Relaxed crystal structures

Ta5B3 (I4/mcm), relaxed in PBE:
{"group": "I4/mcm", "cell": {"a": 6.107, "c": 11.39}, "sites": [["Ta", "4c", 0, 0, 0], ["Ta", "16l", 0.1701, 0.6701, 0.1427], ["B", "4a", 0, 0, 0.25], ["B", "8h", 0.385, 0.885, 0]]}

Ta5IrB2 (I4/mcm), relaxed in PBE:
{"group": "I4/mcm", "cell": {"a": 6.294, "c": 11.851}, "sites": [["Ta", "4c", 0, 0, 0], ["Ta", "16l", 0.1675, 0.6675, 0.1366], ["Ir", "4a", 0, 0, 0.25], ["B", "8h", 0.3801, 0.8801, 0]]}

TaW4IrB2 (I4/mcm), relaxed in PBE:
{"group": "I4/mcm", "cell": {"a": 6.296, "c": 10.996}, "sites": [["Ta", "4c", 0, 0, 0], ["W", "16l", 0.1534, 0.6534, 0.14], ["Ir", "4a", 0, 0, 0.25], ["B", "8h", 0.3685, 0.8685, 0]]}

Ta4VSiB2 (I4/mcm), relaxed in PBE:
{"group": "I4/mcm", "cell": {"a": 6.12, "c": 11.541}, "sites": [["V", "4c", 0, 0, 0], ["Ta", "16l", 0.1696, 0.6696, 0.1365], ["Si", "4a", 0, 0, 0.25], ["B", "8h", 0.379, 0.879, 0]]}

Ta5B2P (I4/mcm), relaxed in PBE:
{"group": "I4/mcm", "cell": {"a": 6.19, "c": 11.528}, "sites": [["Ta", "4c", 0, 0, 0], ["Ta", "16l", 0.1668, 0.6668, 0.141], ["P", "4a", 0, 0, 0.25], ["B", "8h", 0.3826, 0.8826, 0]]}
